Relaxed structures from a DFT study of interstitial H at the As core of the 90° Shockley partial in GaAs (F-43m)

They can include metastable forms and reference structures, such as a clean host or a free molecule. Learned potentials proposed many of the starting structures, and made any amorphous part.

The defect in the dipole's cell (As288Ga288H, net moment 1 μB), relaxed in r2SCAN:
577
Lattice="19.6274 -19.6999 0.0151 21.968 19.6999 -0.0305 0 0 16.0337" pbc="T T T"
As 20.445 -16.829 0.017
Ga 22.735 -16 0.016
As 15.703 -13.524 0.011
As 22.63 -13.544 0.01
Ga 18.025 -12.702 0.015
As 10.983 -10.25 0.024
As 17.978 -10.244 0.009
Ga 20.298 -9.432 0.006
As 20.322 -6.974 0.004
Ga 22.638 -6.156 -0.002
Ga 29.483 -6.234 0.01
Ga 8.595 -6.116 0.02
Ga 15.704 -6.136 0
As 29.511 -3.793 -0.005
As 36.205 -3.757 0.013
As 8.505 -3.661 0.021
Ga 3.814 -2.868 0.02
Ga 18.186 -2.866 -0.003
As 18.527 -0.422 -0.003
Ga 35.89 0.326 -0.002
Ga 1.123 0.412 0.029
As 21.134 2.872 -0.008
Ga 23.463 3.707 -0.013
Ga 16.64 3.755 -0.003
As 30.599 6.115 0.022
As 16.71 6.19 0.002
As 23.579 6.161 -0.006
Ga 19.002 6.998 -0.005
Ga 25.908 6.975 -0.004
As 19.02 9.445 0.001
As 25.945 9.435 -0.002
Ga 14.428 10.217 0.021
Ga 21.318 10.267 -0.006
Ga 28.269 10.26 0.01
As 21.279 12.721 -0.007
As 28.247 12.723 -0.003
Ga 16.673 13.498 0
Ga 23.582 13.543 -0.009
As 23.477 15.997 -0.015
Ga 18.84 16.801 -0.007
As 3.461 -0.417 0.084
Ga 7.915 0.396 0.061
As 14.397 12.656 0.061
Ga 31.797 -3.015 0.165
Ga 13.886 0.62 0.268
As 32.272 -0.657 0.572
Ga 11.645 0.61 1.304
Ga 12.178 -6.049 1.945
As 12.24 -3.569 1.854
As 28.639 -0.54 1.942
As 34.669 -0.508 1.921
Ga 24.313 0.419 1.926
As 10.973 2.931 1.896
Ga 8.71 7.01 1.944
As 17.005 -16.822 2.024
Ga 19.307 -15.987 2.025
As 19.183 -13.534 2.018
As 26.053 -13.509 1.989
Ga 14.534 -12.695 2.023
Ga 21.488 -12.718 2.013
As 21.44 -10.265 2.008
As 28.31 -10.26 1.985
As 14.485 -10.23 2.013
Ga 30.62 -9.505 1.997
Ga 9.814 -9.389 2.032
Ga 16.823 -9.416 2.017
Ga 23.74 -9.444 2.006
As 30.608 -7.079 2
As 16.844 -6.953 2.02
As 23.753 -6.995 2.003
As 9.829 -6.899 2.019
Ga 26.055 -6.2 1.996
Ga 19.181 -6.147 2.011
As 5.028 -3.671 2.032
As 19.3 -3.688 2.014
As 26.121 -3.749 1.992
Ga 28.418 -2.991 1.996
Ga 21.636 -2.858 1.997
Ga 35.1 -2.915 2.027
Ga 14.682 -2.808 1.978
As 21.959 -0.41 1.98
Ga 17.495 0.413 2.027
Ga 39.303 0.418 1.992
As 4.248 2.869 2.005
As 17.713 2.871 2.001
As 24.624 2.868 1.982
Ga 20.014 3.702 1.999
Ga 26.991 3.668 1.991
Ga 6.501 3.751 1.963
Ga 13.214 3.822 1.967
Ga 34.722 3.794 2
As 27.083 6.136 1.996
As 13.273 6.24 1.998
As 20.125 6.158 1.999
As 34.136 6.154 2.002
Ga 29.428 6.942 2.038
Ga 15.575 6.991 2.006
Ga 22.432 6.989 1.999
As 15.58 9.427 2.019
As 22.47 9.446 2
As 29.461 9.429 2.015
Ga 17.867 10.252 2.005
Ga 24.784 10.272 2.001
As 17.827 12.7 2.005
As 24.76 12.732 1.999
Ga 20.115 13.527 1.999
Ga 27.078 13.569 2.004
As 20.008 15.977 1.991
Ga 22.289 16.813 1.988
As 21.985 19.271 1.994
Ga 32.886 -6.263 2.101
Ga 7.348 -2.793 2.068
As 15.208 -0.399 2.058
Ga 4.66 0.421 2.072
As 31.278 2.631 2.11
H 32.82 2.672 2.09
As 32.855 -3.831 2.188
As 7.041 -0.34 2.206
Ga 30.89 0.206 2.355
As 11.755 -0.362 3.632
Ga 11.191 -2.75 3.914
Ga 27.601 0.383 3.927
Ga 35.857 0.381 3.884
Ga 9.863 3.801 3.925
As 9.852 6.232 3.941
As 20.454 -16.826 4.03
Ga 22.744 -15.998 4.028
As 15.708 -13.528 4.029
As 22.628 -13.547 4.018
Ga 18.029 -12.706 4.023
Ga 24.918 -12.725 4.009
As 10.982 -10.26 4.029
As 17.983 -10.25 4.018
As 24.868 -10.28 4.007
Ga 27.163 -9.484 3.995
Ga 13.309 -9.382 4.014
Ga 20.301 -9.437 4.014
As 27.154 -7.052 4
As 20.325 -6.981 4.011
As 13.323 -6.896 3.986
Ga 29.464 -6.34 4.002
Ga 22.636 -6.157 4.006
Ga 15.681 -6.106 4.023
Ga 8.672 -6.001 4.03
As 29.453 -3.929 3.987
As 22.744 -3.702 4.002
As 36.239 -3.747 4.021
As 15.774 -3.641 4.03
As 8.701 -3.495 4.035
Ga 3.788 -2.88 4.026
Ga 25.055 -2.887 3.997
Ga 18.155 -2.847 4.016
As 3.458 -0.424 4.026
As 25.306 -0.431 3.98
As 38.207 -0.429 3.99
Ga 1.144 0.418 4.01
Ga 14.053 0.397 4.045
Ga 20.859 0.422 4.018
As 28.1 2.816 4.035
As 14.286 2.87 3.954
As 21.146 2.873 3.999
As 7.58 2.996 3.992
Ga 16.578 3.687 3.998
Ga 23.476 3.704 3.992
Ga 37.835 3.716 4.017
As 16.681 6.142 4.007
As 23.592 6.165 3.997
Ga 32.943 6.95 4.045
Ga 12.141 7.019 4
Ga 18.978 6.968 4.002
Ga 25.921 6.989 4
As 12.132 9.446 4.004
As 19.008 9.42 4.004
As 25.967 9.458 4
Ga 14.438 10.209 4.029
Ga 21.306 10.253 4.005
Ga 28.297 10.302 4.01
As 21.271 12.707 4.003
As 28.306 12.785 4.002
Ga 16.687 13.504 4.016
Ga 23.572 13.532 4.001
As 23.46 15.985 3.996
Ga 18.869 16.813 3.999
As 18.514 -0.404 4.072
As 35.509 2.844 4.069
As 30.598 6.089 4.067
As 14.421 12.64 4.061
Ga 31.672 -3.059 4.204
Ga 30.502 3.608 4.212
Ga 8.076 0.607 4.293
As 31.149 -0.661 4.718
Ga 10.314 0.599 5.329
As 28.853 -0.636 5.755
As 34.83 -0.456 5.921
As 10.945 2.922 5.906
Ga 19.308 -15.99 6.041
As 19.18 -13.536 6.032
As 26.052 -13.506 6.027
Ga 14.529 -12.691 6.029
Ga 21.486 -12.72 6.026
As 21.439 -10.265 6.021
As 28.313 -10.261 5.999
As 14.491 -10.228 6.012
Ga 30.614 -9.482 6.025
Ga 9.815 -9.39 6.035
Ga 16.824 -9.418 6.019
Ga 23.74 -9.444 6.01
As 30.607 -7.053 6.029
As 16.853 -6.961 6.012
As 23.754 -6.996 6.011
As 9.827 -6.901 6.032
Ga 19.186 -6.151 6.014
Ga 26.059 -6.208 6.006
Ga 12.174 -6.05 6.011
As 26.121 -3.762 6.004
As 5.002 -3.701 6.022
As 19.306 -3.696 6.008
As 12.227 -3.564 6.007
Ga 28.421 -3.037 5.972
Ga 21.639 -2.866 6.008
Ga 35.09 -2.928 6.01
Ga 7.308 -2.813 6.019
As 21.961 -0.418 6.017
Ga 24.271 0.435 6
Ga 39.332 0.419 5.987
As 4.243 2.874 6.022
As 17.691 2.867 6.008
As 24.595 2.881 6.01
Ga 13.234 3.715 5.968
Ga 20.007 3.692 6.001
Ga 26.943 3.7 6.01
Ga 6.507 3.753 6.022
As 13.26 6.163 5.987
As 20.119 6.151 6.006
As 27.073 6.16 6.01
As 34.169 6.169 6.03
Ga 8.716 7 5.962
Ga 15.555 6.965 6.011
Ga 22.43 6.978 6.002
Ga 29.418 6.974 6.046
As 15.574 9.408 6.029
As 22.466 9.436 6.006
As 29.456 9.449 6.021
Ga 17.866 10.231 6.009
Ga 24.78 10.258 6.006
As 17.837 12.677 6.008
As 24.751 12.715 6.004
Ga 20.119 13.527 6.01
Ga 27.065 13.546 6.001
As 20.017 15.982 6.007
Ga 22.3 16.82 6.006
As 22.035 19.283 6.005
As 17.005 -16.825 6.056
Ga 32.904 -6.283 6.08
As 32.875 -3.85 6.145
Ga 14.637 -2.779 6.057
As 6.758 -0.403 6.099
Ga 4.479 0.411 6.066
Ga 17.317 0.422 6.069
As 31.924 2.815 6.142
Ga 34.245 3.716 6.053
As 14.926 -0.33 6.197
Ga 32.58 0.422 6.39
As 10.203 -0.389 7.638
Ga 10.815 -2.775 7.915
As 25.485 -0.423 7.928
Ga 27.875 0.411 7.874
Ga 35.934 0.381 7.907
Ga 9.879 3.769 7.926
As 20.453 -16.826 8.048
Ga 22.741 -15.996 8.039
As 15.691 -13.528 8.037
As 22.636 -13.539 8.03
Ga 18.014 -12.707 8.035
Ga 24.917 -12.679 8.019
As 10.981 -10.246 8.043
As 17.974 -10.248 8.028
As 24.884 -10.237 8.016
Ga 13.316 -9.411 8.02
Ga 20.295 -9.433 8.024
Ga 27.188 -9.439 8.002
As 20.323 -6.975 8.022
As 27.203 -6.992 8.01
As 13.354 -6.94 7.993
Ga 22.64 -6.154 8.016
Ga 29.508 -6.205 8.026
Ga 8.594 -6.114 8.037
Ga 15.702 -6.137 8.019
As 36.226 -3.784 8.006
As 8.505 -3.66 8.038
As 15.825 -3.682 8.012
As 22.756 -3.694 8.013
As 29.562 -3.749 8.014
Ga 3.816 -2.869 8.043
Ga 18.182 -2.866 8.017
Ga 25.075 -2.867 8.001
As 18.522 -0.422 8.017
As 38.238 -0.433 7.991
Ga 20.837 0.425 8.001
As 35.453 2.826 8.027
As 7.637 2.876 8.002
As 21.129 2.874 8.012
As 28.179 2.852 7.97
As 14.359 3.001 8.005
Ga 23.456 3.711 8.011
Ga 37.767 3.715 8.02
Ga 16.638 3.756 8.012
As 30.602 6.105 8.04
As 9.846 6.203 7.96
As 16.71 6.191 8.017
As 23.578 6.165 8.012
Ga 12.143 6.979 7.989
Ga 19.001 6.999 8.012
Ga 25.907 6.978 8.017
Ga 32.936 6.968 8.029
As 12.136 9.41 7.998
As 19.02 9.445 8.018
As 25.945 9.438 8.016
Ga 14.431 10.208 8.035
Ga 21.318 10.266 8.013
Ga 28.269 10.263 8.026
As 21.281 12.719 8.015
As 28.246 12.725 8.013
Ga 16.687 13.473 8.008
Ga 23.584 13.541 8.012
As 23.48 15.995 8.011
Ga 18.852 16.799 8.008
As 3.474 -0.418 8.115
Ga 1.143 0.415 8.073
Ga 7.915 0.396 8.079
Ga 30.584 3.619 8.09
As 14.405 12.646 8.074
Ga 31.874 -3.019 8.203
Ga 13.886 0.62 8.285
As 32.433 -0.626 8.691
Ga 11.644 0.609 9.321
As 34.707 -0.607 9.781
As 12.239 -3.567 9.871
As 28.767 -0.477 9.935
Ga 24.315 0.425 9.942
As 10.973 2.93 9.913
As 16.989 -16.817 10.042
Ga 19.296 -15.985 10.044
As 19.18 -13.533 10.035
As 26.055 -13.508 10.006
Ga 14.476 -12.739 10.038
Ga 21.486 -12.715 10.03
As 14.469 -10.259 10.03
As 21.444 -10.26 10.025
As 28.31 -10.261 10.002
Ga 30.619 -9.511 10.012
Ga 9.814 -9.382 10.049
Ga 16.805 -9.43 10.034
Ga 23.746 -9.435 10.022
As 30.606 -7.085 10.016
As 16.839 -6.963 10.037
As 23.768 -6.983 10.018
As 9.828 -6.894 10.036
Ga 19.176 -6.151 10.027
Ga 26.073 -6.178 10.011
Ga 12.177 -6.047 9.962
As 19.299 -3.691 10.031
As 26.16 -3.72 10.004
Ga 35.103 -3.027 10.027
Ga 21.634 -2.858 10.013
Ga 28.464 -2.937 10.011
Ga 14.68 -2.807 9.996
As 21.96 -0.409 9.997
Ga 17.492 0.415 10.046
Ga 39.273 0.426 10.016
As 4.255 2.869 10.024
As 17.709 2.872 10.018
As 24.629 2.872 9.997
Ga 34.154 3.573 10.025
Ga 20.008 3.705 10.017
Ga 27.004 3.666 10.004
Ga 6.506 3.752 9.981
Ga 13.214 3.82 9.984
As 27.085 6.137 10.012
As 34.105 6.075 10.015
As 13.274 6.238 10.015
As 20.123 6.16 10.018
Ga 29.43 6.949 10.048
Ga 8.711 7.009 9.961
Ga 15.576 6.988 10.023
Ga 22.431 6.991 10.017
As 15.581 9.423 10.037
As 22.469 9.447 10.02
As 29.462 9.434 10.028
Ga 17.868 10.249 10.025
Ga 24.784 10.273 10.019
As 17.826 12.697 10.028
As 24.761 12.731 10.019
Ga 20.113 13.526 10.019
Ga 27.079 13.568 10.022
As 20.002 15.979 10.015
Ga 22.284 16.815 10.01
As 21.963 19.273 10.02
Ga 32.891 -6.305 10.119
As 5.03 -3.672 10.053
Ga 7.349 -2.794 10.087
As 15.206 -0.398 10.076
Ga 4.668 0.421 10.098
As 31.704 2.766 10.133
As 32.853 -3.875 10.229
As 7.047 -0.34 10.228
Ga 31.02 0.382 10.405
As 11.755 -0.362 11.65
Ga 11.192 -2.749 11.932
Ga 27.639 0.392 11.906
Ga 9.865 3.799 11.943
As 20.458 -16.827 12.039
Ga 22.748 -15.996 12.042
As 15.684 -13.542 12.035
As 22.628 -13.546 12.034
Ga 18.01 -12.717 12.036
Ga 24.919 -12.724 12.025
As 10.982 -10.256 12.044
As 17.975 -10.259 12.032
As 24.868 -10.278 12.023
Ga 27.163 -9.482 12.011
Ga 13.306 -9.383 12.023
Ga 20.295 -9.441 12.028
As 20.325 -6.984 12.025
As 27.155 -7.049 12.015
As 13.323 -6.896 12.002
Ga 29.465 -6.34 12.018
Ga 22.638 -6.156 12.019
Ga 15.68 -6.106 12.038
Ga 8.673 -6 12.048
As 29.453 -3.925 12
As 22.75 -3.7 12.012
As 15.774 -3.641 12.046
Ga 3.786 -2.88 12.044
Ga 25.064 -2.88 12.003
Ga 18.154 -2.847 12.031
As 3.45 -0.425 12.044
As 25.336 -0.426 11.979
As 38.071 -0.429 11.958
Ga 1.131 0.415 12.029
Ga 20.859 0.422 12.032
Ga 35.681 0.403 11.952
As 28.141 2.822 12.03
As 14.285 2.871 11.972
As 21.144 2.874 12.013
As 35.417 2.855 12.017
As 7.583 2.995 12.01
Ga 16.577 3.688 12.017
Ga 23.472 3.704 12.001
Ga 37.758 3.7 12.002
As 16.68 6.143 12.026
As 9.852 6.23 11.957
As 23.592 6.165 12.013
Ga 12.141 7.016 12.016
Ga 18.977 6.97 12.022
Ga 25.922 6.989 12.013
Ga 32.937 6.953 12.018
As 12.131 9.441 12.021
As 19.006 9.423 12.026
As 25.968 9.457 12.017
Ga 14.439 10.197 12.049
Ga 21.304 10.254 12.023
Ga 28.298 10.303 12.024
As 21.268 12.709 12.023
As 28.307 12.785 12.019
Ga 16.68 13.496 12.04
Ga 23.57 13.532 12.019
As 23.457 15.986 12.014
Ga 18.841 16.816 12.012
As 36.218 -3.753 12.063
As 8.702 -3.495 12.053
As 18.513 -0.404 12.088
Ga 14.052 0.397 12.063
Ga 30.56 3.619 12.118
As 30.594 6.104 12.077
As 14.418 12.624 12.087
Ga 31.666 -3.051 12.226
Ga 8.081 0.607 12.312
As 31.138 -0.643 12.698
Ga 10.316 0.599 13.349
As 28.849 -0.641 13.756
As 10.947 2.922 13.925
As 16.995 -16.828 14.022
Ga 19.302 -15.995 14.039
As 19.173 -13.54 14.041
As 26.05 -13.508 14.042
Ga 14.526 -12.694 14.038
Ga 21.481 -12.723 14.039
As 21.435 -10.268 14.035
As 28.31 -10.266 14.015
As 14.49 -10.229 14.024
Ga 30.611 -9.488 14.04
Ga 9.816 -9.39 14.047
Ga 16.823 -9.419 14.034
Ga 23.736 -9.447 14.025
As 30.598 -7.061 14.046
As 16.854 -6.962 14.026
As 23.75 -6.998 14.025
As 9.829 -6.901 14.049
Ga 19.187 -6.151 14.028
Ga 26.054 -6.211 14.02
Ga 12.175 -6.049 14.026
As 26.111 -3.764 14.014
As 5.003 -3.702 14.038
As 19.308 -3.697 14.021
As 12.228 -3.564 14.024
Ga 28.411 -3.045 13.985
Ga 21.642 -2.866 14.018
Ga 7.308 -2.813 14.035
As 34.743 -0.453 14.009
As 21.97 -0.419 14.026
Ga 24.284 0.432 13.999
Ga 39.246 0.409 13.977
As 4.243 2.873 14.036
As 17.692 2.867 14.026
As 24.598 2.878 14.012
Ga 13.235 3.715 13.987
Ga 20.007 3.691 14.017
Ga 26.945 3.695 13.992
Ga 34.228 3.709 14.04
Ga 6.507 3.752 14.038
As 13.26 6.164 14.005
As 20.12 6.15 14.023
As 27.073 6.156 14.024
As 34.166 6.164 14.018
Ga 8.714 6.997 13.978
Ga 15.555 6.965 14.032
Ga 22.431 6.977 14.018
As 22.467 9.435 14.023
As 29.455 9.453 14.037
Ga 17.863 10.237 14.031
Ga 24.781 10.257 14.021
As 17.828 12.685 14.037
As 24.751 12.714 14.02
Ga 20.11 13.533 14.025
Ga 27.066 13.545 14.017
As 20.002 15.99 14.019
Ga 22.286 16.824 14.017
As 21.977 19.283 13.999
Ga 32.892 -6.286 14.097
Ga 35.054 -2.92 14.054
Ga 14.638 -2.778 14.073
As 6.758 -0.404 14.114
Ga 4.48 0.41 14.078
Ga 17.319 0.422 14.086
As 31.904 2.828 14.127
Ga 29.415 6.98 14.052
As 15.573 9.407 14.052
As 32.847 -3.858 14.168
As 14.927 -0.329 14.214
Ga 32.456 0.426 14.428
As 10.204 -0.389 15.656
Ga 10.815 -2.776 15.932
As 25.476 -0.429 15.94
Ga 27.869 0.393 15.879
Ga 9.878 3.77 15.943
Ga 24.911 -12.687 16.034
As 24.874 -10.247 16.032
Ga 27.177 -9.454 16.018
Ga 13.319 -9.41 16.029
As 27.182 -7.013 16.027
As 13.355 -6.94 16.009
As 15.828 -3.682 16.028
As 22.75 -3.696 16.027
Ga 25.068 -2.873 16.015
As 38.216 -0.436 16.015
Ga 20.845 0.423 16.012
As 28.137 2.844 15.973
As 35.523 2.813 15.976
As 7.636 2.876 16.019
As 14.361 3.001 16.023
Ga 30.511 3.641 15.996
Ga 37.833 3.717 16.006
As 9.846 6.204 15.977
Ga 12.142 6.982 16.007
Ga 32.943 6.964 16.005
As 12.135 9.412 16.016
